Relaxed point defects in NaSi2GaO6 (I41/a)

Each is one defect in a periodic cell, named by the atoms that it adds and removes. Nearby atoms may have rearranged, and its site needn't be the most stable one. Unless it was free, the lattice is the bulk crystal's, which may come from another functional.

One interstitial Na atom (Ga8Na9O48Si16), relaxed in r2SCAN with the lattice free:
81
Lattice="-6.1765 -6.2254 -7.0088 6.2689 -6.2463 -7.0719 6.1973 -6.3271 7.0803" pbc="T T T"
O 1.187 -10.909 -12.176
Si -0.317 -11.364 -11.758
O -0.433 -11.076 -10.176
Ga 4.221 -14.022 -8.815
O 4.512 -10.547 -8.807
O 2.732 -8.75 -8.699
O 2.548 -13.279 -8.577
Na 1.556 -10.895 -8.644
Na -1.556 -7.863 -8.419
Si 4.263 -9.018 -8.288
O 4.502 -15.36 -7.597
O -0.598 -11.217 -7.389
O 0.594 -7.605 -7.316
O 4.611 -9.007 -6.712
Si 4.347 -15.356 -5.992
Si -1.168 -10.884 -5.922
Si 1.311 -7.961 -5.913
O 1.769 -9.534 -5.817
O -1.568 -9.292 -5.849
O 2.615 -7.009 -5.68
O 4.74 -16.856 -5.497
O 2.825 -15.14 -5.463
Ga 4.28 -7.781 -5.399
O 5.265 -14.211 -5.323
Ga 1.778 -13.608 -5.254
Ga -1.506 -5.168 -5.327
O 6.882 -12.218 -5.155
O 5.728 -6.681 -5.203
O -2.262 -6.847 -5.123
O 2.51 -11.934 -4.977
Na 4.823 -10.942 -4.966
Na 7.797 -7.889 -4.998
O -0.028 -11.16 -4.779
Si 6.682 -13.75 -4.687
Si 1.537 -10.666 -4.657
Si -1.364 -8.136 -4.707
O 0.229 -7.727 -4.705
O 4.425 -8.807 -3.87
O -0.351 -4.875 -3.934
Na 1.769 -3.759 -3.858
O 8.105 -10.092 -3.787
O -1.783 -8.757 -3.283
O 1.796 -10.03 -3.197
O 6.56 -13.959 -3.089
O 6.014 -11.072 -2.404
Si 7.608 -10.683 -2.389
Si 4.717 -8.161 -2.421
O 6.289 -7.697 -2.31
Si -0.498 -5.121 -2.339
Na -1.42 -10.88 -2.22
Na 1.428 -7.934 -2.088
O 3.758 -6.887 -2.08
O 0.535 -12.181 -1.91
O 8.48 -11.963 -1.867
O -0.605 -6.651 -1.855
Ga 4.509 -5.2 -1.866
Ga 7.784 -13.685 -1.775
O 0.905 -4.531 -1.757
Ga 1.98 -11.071 -1.681
O 3.348 -3.759 -1.713
O 3.653 -11.82 -1.442
O 1.534 -1.963 -1.447
Si 4.94 -10.866 -1.175
O 7.807 -9.546 -1.226
O 4.487 -9.284 -1.242
Si 7.425 -7.944 -1.164
Si 1.907 -3.486 -1.014
O 1.644 -9.843 -0.371
O 5.687 -11.224 0.216
O 6.841 -7.58 0.296
Na 8.162 -11.238 0.437
O 1.767 -3.551 0.571
Si 1.989 -9.856 1.208
Na 4.65 -7.975 1.253
O 3.734 -5.592 1.494
O 3.541 -10.087 1.576
O 1.651 -8.367 1.78
Ga 2.063 -4.882 1.779
O 6.89 -7.904 3.166
Si 6.623 -7.515 4.716
O 5.123 -8.03 5.063
